Relaxed structures from a DFT study of an O vacancy near the interface of amorphous Al2O3 on amorphous In3GaZn2O8

They can include metastable forms and reference structures, such as a clean host or a free molecule. Learned potentials proposed many of the starting structures, and made any amorphous part.

A reaction's end (Al52Ga10H2In30O157Zn20), relaxed in HSE06:
271
Lattice="11 0 0 0 11 0 0 0 26.1985" pbc="T T T"
O 7.545 9.458 0.245
O 0.334 10.055 0.205
In 8.249 3.504 0.389
O 5.542 7.174 0.607
In 2.595 3.738 0.656
Zn 6.928 0.223 0.774
Zn 3.613 0.333 0.766
O 9.274 5.137 1.007
Ga 5.753 5.29 1.031
O 6.008 3.187 1.129
In 3.476 7.451 1.075
O 1.326 7.709 1.133
In 9.392 9.086 1.071
O 3.886 5.207 1.413
In 0.115 6.009 1.403
Zn 0.072 2.396 1.604
O 9.201 2.234 1.69
O 3.291 9.659 1.726
O 3.326 2.028 1.911
Zn 1.355 9.709 1.941
O 1.086 3.929 2.276
O 5.884 0.119 2.416
O 9.482 7.471 2.382
O 0.894 0.778 2.566
O 8.889 10.484 2.579
O 6.575 5.65 2.72
Zn 8.514 5.689 2.709
In 5.38 2.118 2.763
O 3.947 7.248 3.122
Zn 4.148 5.159 3.422
Ga 10.36 0.075 3.494
Ga 2.371 1.535 3.467
Zn 8.906 2.699 3.518
In 4.298 9.427 3.545
O 0.584 6.468 3.579
O 0.272 9.423 3.626
O 7.191 1.963 3.921
O 9.483 4.473 4.016
Ga 10.23 7.716 4.089
In 7.302 10.695 4.127
O 3.557 0.331 4.246
O 4.766 3.495 4.178
Zn 2.326 7.07 4.224
O 6.17 8.929 4.183
In 0.69 4.401 4.304
In 6.493 6.89 4.512
O 10.066 1.471 4.598
O 2.687 5.248 4.83
O 1.817 2.551 4.903
O 8.578 7.142 4.974
O 2.93 8.669 5.157
Zn 1.195 9.48 5.384
In 6.356 2.886 5.598
O 6.935 4.976 5.643
O 8.844 10.173 5.606
O 6.406 0.517 5.946
O 10.866 8.077 5.875
Zn 4.389 0.545 5.963
In 9.013 4.928 6.063
O 5.187 6.851 6.131
In 3.15 3.876 6.24
O 0.153 4.835 6.273
In 9.213 1.06 6.478
Zn 1.23 1.579 6.566
O 4.57 2.387 6.621
O 8.133 2.932 6.777
In 8.915 8.376 6.803
O 1.211 10.639 6.882
Zn 0.398 6.552 7.046
In 3.894 8.13 6.973
Zn 5.908 5.453 7.254
O 4.413 10.18 7.37
O 10.646 2.079 7.472
O 9.381 6.385 7.629
O 2.187 2.799 7.799
O 1.807 7.739 7.828
In 6.556 10.713 7.89
O 4.195 4.737 8.004
O 7.232 8.702 7.958
Ga 0.956 9.449 8.227
O 8.43 0.536 8.38
In 4.074 2.517 8.729
O 10.214 9.138 8.786
O 5.994 1.627 8.936
In 7.763 2.74 8.88
O 6.817 4.832 8.9
O 4.463 7.921 9.032
In 0.395 2.977 9.143
Zn 8.651 5.556 9.23
In 3.998 10.06 9.422
O 9.414 3.789 9.734
Zn 2.233 7.479 9.775
In 6.525 8.105 9.847
O 1.938 9.583 9.805
O 3.41 0.928 9.921
In 4.791 5.266 9.964
O 6.024 10.141 10.066
In 9.395 0.087 10.151
O 0.072 1.191 10.252
Ga 10.098 8.06 10.333
O 1.747 3.873 10.412
O 8.463 7.177 10.38
O 4.531 3.334 10.648
O 0.475 6.923 10.588
Zn 1.731 0.416 10.76
Zn 6.046 1.131 10.896
O 8.027 1.581 10.875
O 3.187 6.36 11.01
H 3.933 8.62 11.049
O 5.982 6.497 11.186
O 9.82 9.512 11.503
Ga 2.973 3.031 11.61
H 3.683 9.115 11.588
In 9.129 2.967 11.927
In 1.317 5.418 11.853
Zn 7.861 6.388 12.137
O 2.133 1.548 12.313
O 10.774 4.024 12.41
O 7.898 4.552 12.637
In 4.464 7.062 12.559
O 5.352 1.172 12.678
O 2.955 4.383 12.852
O 5.812 8.602 12.855
Zn 4.97 10.349 13.236
O 10.013 1.458 13.283
Ga 9.885 9.015 13.306
O 8.551 7.704 13.421
Ga 0.833 1.532 13.586
In 2.474 9.622 13.655
O 0.588 8.498 13.773
O 0.737 5.779 13.933
Al 10.881 4.291 14.129
O 3.244 7.447 14.076
Ga 5.899 2.022 14.186
O 5.639 3.872 14.261
Al 7.475 4.227 14.322
O 7.698 2.425 14.447
Zn 3.792 4.414 14.503
O 1.196 0.087 14.645
In 7.017 8.571 14.569
O 0.931 3.003 14.707
O 6.294 10.515 14.746
O 9.342 9.972 14.815
Al 0.735 7.168 14.932
O 9.387 4.534 15.035
In 9.137 1.094 15.2
O 7.224 5.72 15.376
O 10.143 7.302 15.814
O 2.897 9.359 15.792
O 5.242 1.61 15.946
Al 3.53 7.637 15.903
O 3.999 5.784 15.992
Al 8.923 6.007 15.963
O 5.55 7.705 15.965
O 2.996 3.536 16.281
O 1.827 6.841 16.252
Al 9.696 8.997 16.291
Al 1.706 10.575 16.282
Al 6.13 0.113 16.368
Al 5.721 5.891 16.432
Al 1.174 2.66 16.451
O 10.356 2.113 16.64
O 8.011 8.497 16.601
O 7.824 0.434 16.813
Al 2.333 5.194 16.754
O 1.997 1.187 16.93
Al 4.533 2.891 16.977
O 0.191 9.766 16.976
O 0.637 4.302 17.084
O 5.715 4.207 17.246
Al 9.76 3.606 17.413
O 5.436 9.877 17.419
O 8.873 5.194 17.538
Al 6.483 8.307 17.491
O 8.025 2.923 17.834
O 3.78 7.778 17.889
O 6.594 6.439 17.977
Al 7.248 4.493 18.119
Al 4.01 9.437 18.348
O 2.523 10.31 18.272
Al 7.899 1.272 18.361
O 4.175 2.069 18.471
O 2.511 5.315 18.499
Al 2.513 1.181 18.739
Al 0.775 9.655 18.704
O 1.403 2.595 18.919
Al 2.648 6.985 18.979
Al 1.066 4.388 19.123
O 6.436 0.655 19.155
O 10.166 3.523 19.204
O 1.276 8.034 19.184
O 6.777 8.58 19.245
O 10.105 9.119 19.316
O 9.291 0.942 19.395
O 0.001 5.785 19.465
O 0.699 0.222 19.627
Al 10.854 1.89 19.604
Al 7.175 6.856 19.698
O 7.466 4.782 19.876
Al 10.62 7.471 19.932
Al 5.045 1.59 19.978
Al 9.397 5.076 19.971
O 8.882 6.842 20.055
O 4.485 9.407 20.14
Al 6.338 10.04 20.277
Al 9.462 10.408 20.281
O 3.323 0.929 20.418
O 3.386 6.822 20.569
O 1.788 4.367 20.947
O 5.891 6.436 20.874
O 5.883 2.881 20.973
O 7.934 10.251 21.053
O 0.389 1.933 21.341
Al 6.108 4.682 21.321
Al 4.786 7.818 21.286
O 5.543 0.414 21.381
Al 0.9 0.216 21.511
Al 3.752 10.524 21.48
O 9.811 4.66 21.642
O 0.118 7.45 21.642
O 2.038 9.861 21.572
Al 2.911 5.541 21.673
O 10.353 10.44 21.783
O 6.126 8.835 21.956
Al 1.343 3.13 22.115
O 4.329 4.609 22.223
Al 6.485 1.72 22.296
Al 1.665 8.184 22.399
Al 0.086 5.775 22.532
O 3.591 8.303 22.584
Al 7.519 9.606 22.635
O 8.142 2.32 22.692
O 7.151 4.88 22.83
O 1.855 6.344 22.834
O 2.733 2.44 23.025
Al 8.796 4.128 22.989
O 3.954 10.942 23.289
O 0.613 4.081 23.357
O 0.993 0.438 23.459
Al 4.12 3.418 23.516
O 8.918 8.903 23.471
Al 10.386 9.99 23.457
O 7.005 0.104 23.554
O 5.561 2.402 23.684
O 9.771 5.893 23.766
Al 2.628 0.88 23.89
O 0.699 8.823 23.868
O 4.964 6.454 24.097
Al 8.523 1.514 24.247
Al 6.507 5.773 24.234
Al 4.103 7.923 24.205
Al 5.388 10.814 24.325
Al 9.198 7.384 24.412
O 9.796 0.319 24.578
O 9.323 3.362 24.603
O 7.51 7.118 24.842
O 5.349 9.113 24.806
Al 0.054 3.834 24.981
Al 0.512 0.591 25.349
O 3.997 3.388 25.3
O 2.781 8.056 25.341
O 2.332 0.613 25.563
O 7.44 1.787 25.636
Al 5.671 2.581 25.581
O 6.579 4.624 25.577
Al 0.982 8.409 25.619
O 5.174 0.761 25.816
O 0.433 2.308 25.848
O 10.223 7.774 25.785
Al 6.506 8.218 25.81
O 1.02 4.916 25.989

A reaction's end (Al52Ga10H2In30O157Zn20), relaxed in HSE06:
271
Lattice="11 0 0 0 11 0 0 0 26.1985" pbc="T T T"
O 7.537 9.459 0.248
O 0.337 10.06 0.192
In 8.238 3.504 0.401
O 5.52 7.168 0.607
In 2.586 3.706 0.679
Zn 6.942 0.232 0.788
Zn 3.625 0.312 0.774
O 9.282 5.134 0.982
Ga 5.739 5.284 1.036
O 6.006 3.173 1.141
In 3.448 7.438 1.067
O 1.303 7.706 1.118
In 9.385 9.075 1.078
O 3.879 5.182 1.421
In 0.126 5.986 1.405
Zn 0.042 2.342 1.626
O 9.163 2.222 1.705
O 3.283 9.643 1.73
O 3.33 1.987 1.946
Zn 1.344 9.714 1.936
O 1.061 3.892 2.259
O 5.879 0.123 2.416
O 9.488 7.451 2.373
O 0.869 0.732 2.587
O 8.882 10.469 2.581
O 6.584 5.629 2.709
Zn 8.525 5.67 2.694
In 5.381 2.116 2.786
O 3.896 7.228 3.105
Zn 4.139 5.164 3.434
Ga 2.366 1.45 3.48
Zn 8.876 2.661 3.542
Ga 10.329 0.017 3.564
O 0.59 6.431 3.565
O 0.277 9.382 3.628
In 4.277 9.36 3.561
O 7.167 1.913 3.987
O 9.476 4.443 3.999
Ga 10.254 7.682 4.077
O 6.179 8.871 4.117
In 7.274 10.648 4.131
O 4.762 3.498 4.209
O 3.509 0.232 4.304
In 0.677 4.358 4.292
Zn 2.322 7.03 4.272
In 6.521 6.851 4.513
O 10.073 1.469 4.609
O 2.656 5.194 4.81
O 1.809 2.508 4.879
O 8.61 7.106 4.965
O 2.96 8.609 5.218
Zn 1.238 9.445 5.366
O 8.916 10.156 5.524
In 6.319 2.85 5.641
O 6.953 4.942 5.657
O 10.919 8.026 5.868
O 6.355 0.347 5.987
In 9.018 4.92 6.047
O 5.098 6.751 6.004
Zn 4.348 0.355 6.053
In 3.177 3.783 6.166
O 0.147 4.793 6.268
In 9.188 1.012 6.479
Zn 1.193 1.55 6.525
O 4.534 2.232 6.582
O 8.114 2.872 6.761
In 8.979 8.363 6.777
O 1.194 10.615 6.85
In 3.923 8.027 7.046
Zn 0.426 6.507 7.061
Zn 5.881 5.472 7.242
O 10.621 2.02 7.469
O 9.419 6.359 7.622
O 4.339 10.05 7.603
O 2.156 2.755 7.761
O 7.253 8.647 7.819
O 4.226 4.569 7.933
O 1.833 7.708 7.895
In 6.522 10.651 7.966
Ga 0.964 9.431 8.199
O 8.398 0.518 8.399
In 4.041 2.493 8.68
O 10.218 9.085 8.739
In 7.757 2.747 8.846
O 6.841 4.816 8.878
O 4.735 7.319 8.874
O 5.966 1.64 8.96
In 0.381 2.974 9.091
Zn 8.676 5.536 9.208
O 9.436 3.786 9.711
In 6.589 7.96 9.693
In 4.035 10.056 9.731
O 1.87 9.628 9.809
In 4.766 5.33 9.884
Zn 2.154 7.531 9.871
O 3.383 0.979 9.989
O 6.12 9.972 9.998
In 9.256 0.118 10.219
O 10.925 1.26 10.307
Ga 10.086 8.066 10.309
O 1.756 3.811 10.381
O 8.485 7.14 10.367
Zn 1.606 0.464 10.647
O 4.561 3.346 10.653
O 0.444 6.934 10.672
O 7.939 1.688 10.902
Zn 5.907 1.764 10.96
O 3.132 6.321 10.997
H 3.852 8.815 11.088
O 5.996 6.488 11.219
O 9.789 9.522 11.493
Ga 2.957 2.939 11.571
In 1.345 5.366 11.844
In 9.185 2.994 11.879
Zn 7.813 6.394 12.133
O 2.076 1.463 12.28
In 4.44 7.406 12.284
O 10.815 4.011 12.438
O 7.95 4.553 12.647
O 5.343 1.333 12.738
H 3.531 10.369 12.712
O 5.935 8.711 12.849
O 2.884 4.24 12.857
Zn 5.34 10.477 13.077
O 10 1.448 13.3
Ga 9.855 9.014 13.291
O 8.564 7.682 13.444
Ga 0.823 1.521 13.59
O 0.571 8.472 13.752
In 2.408 9.538 13.762
O 0.791 5.757 13.966
O 3.342 7.611 13.988
Al 10.909 4.281 14.156
Ga 5.908 2.112 14.283
O 5.673 3.947 14.298
Al 7.524 4.265 14.33
Zn 3.827 4.493 14.414
O 7.707 2.47 14.528
O 1.255 0.067 14.643
In 7.047 8.573 14.604
O 0.919 2.965 14.733
O 9.372 9.978 14.819
O 6.373 10.563 14.77
Al 0.695 7.152 14.939
O 9.415 4.557 15.062
In 9.139 1.113 15.222
O 7.254 5.757 15.386
O 10.149 7.321 15.844
O 2.966 9.411 15.8
O 4.011 5.824 15.917
Al 3.58 7.671 15.869
O 5.244 1.633 15.995
Al 8.935 6.025 15.989
O 5.567 7.729 15.966
O 1.866 6.9 16.199
O 2.994 3.577 16.287
Al 9.71 9.025 16.31
Al 1.749 10.601 16.325
Al 6.157 0.139 16.395
Al 5.731 5.904 16.41
Al 1.189 2.693 16.485
O 8.026 8.522 16.623
O 10.365 2.124 16.676
Al 2.34 5.234 16.717
O 7.852 0.446 16.844
O 2.023 1.218 16.931
Al 4.511 2.929 16.999
O 0.218 9.786 16.976
O 0.63 4.351 17.06
O 5.702 4.242 17.251
Al 9.755 3.629 17.411
O 5.452 9.892 17.421
Al 6.492 8.32 17.506
O 8.872 5.217 17.56
O 8.017 2.949 17.841
O 3.793 7.797 17.876
O 6.593 6.46 17.976
Al 7.239 4.519 18.127
Al 4.024 9.454 18.347
O 2.534 10.326 18.251
Al 7.905 1.301 18.382
O 4.167 2.106 18.494
O 2.51 5.354 18.466
Al 0.784 9.68 18.712
Al 2.509 1.205 18.754
O 1.4 2.632 18.884
Al 2.659 7.013 18.972
Al 1.07 4.424 19.109
O 6.433 0.678 19.154
O 10.17 3.55 19.199
O 1.283 8.057 19.178
O 6.775 8.595 19.256
O 10.113 9.151 19.315
O 9.299 0.967 19.411
O 0.004 5.814 19.457
O 0.73 0.26 19.611
Al 10.86 1.919 19.595
Al 7.173 6.868 19.707
O 7.463 4.809 19.881
Al 10.622 7.495 19.931
Al 5.044 1.613 19.99
Al 9.399 5.1 19.962
O 8.884 6.867 20.048
O 4.479 9.425 20.137
Al 6.332 10.057 20.284
Al 9.456 10.429 20.289
O 3.317 0.947 20.425
O 3.389 6.835 20.561
O 1.794 4.384 20.933
O 5.889 6.451 20.882
O 5.888 2.896 20.982
O 7.93 10.27 21.056
O 0.401 1.958 21.328
Al 6.104 4.696 21.333
Al 4.783 7.832 21.287
O 5.537 0.43 21.379
Al 0.911 0.242 21.518
Al 3.751 10.54 21.485
O 9.811 4.68 21.632
O 0.114 7.472 21.639
O 2.037 9.874 21.562
Al 2.911 5.557 21.669
O 10.362 10.463 21.777
O 6.117 8.855 21.95
Al 1.346 3.154 22.114
O 4.326 4.624 22.222
Al 6.486 1.729 22.312
Al 1.661 8.203 22.398
Al 0.078 5.794 22.53
O 3.586 8.313 22.584
Al 7.507 9.623 22.638
O 8.144 2.335 22.694
O 7.149 4.895 22.838
O 1.848 6.358 22.824
O 2.735 2.469 23.027
Al 8.801 4.157 22.992
O 3.952 10.958 23.29
O 0.602 4.096 23.356
O 6.986 0.114 23.547
O 1.009 0.466 23.452
Al 4.121 3.443 23.53
O 8.907 8.912 23.459
Al 10.373 9.996 23.45
O 5.559 2.424 23.69
O 9.75 5.907 23.752
Al 2.639 0.911 23.899
O 0.695 8.843 23.859
O 4.949 6.45 24.094
Al 6.496 5.776 24.246
Al 4.094 7.922 24.207
Al 8.547 1.554 24.253
Al 5.383 10.813 24.331
Al 9.177 7.395 24.408
O 9.801 0.332 24.562
O 9.326 3.371 24.602
O 7.493 7.126 24.847
O 5.339 9.111 24.807
Al 0.06 3.83 24.989
Al 0.52 0.592 25.344
O 3.989 3.381 25.314
O 2.766 8.056 25.332
O 2.34 0.632 25.57
O 7.443 1.793 25.631
Al 5.668 2.578 25.588
O 6.565 4.622 25.585
Al 0.967 8.416 25.613
O 5.176 0.76 25.818
O 10.207 7.794 25.767
Al 6.49 8.221 25.824
O 0.417 2.302 25.86
O 1.036 4.91 25.985
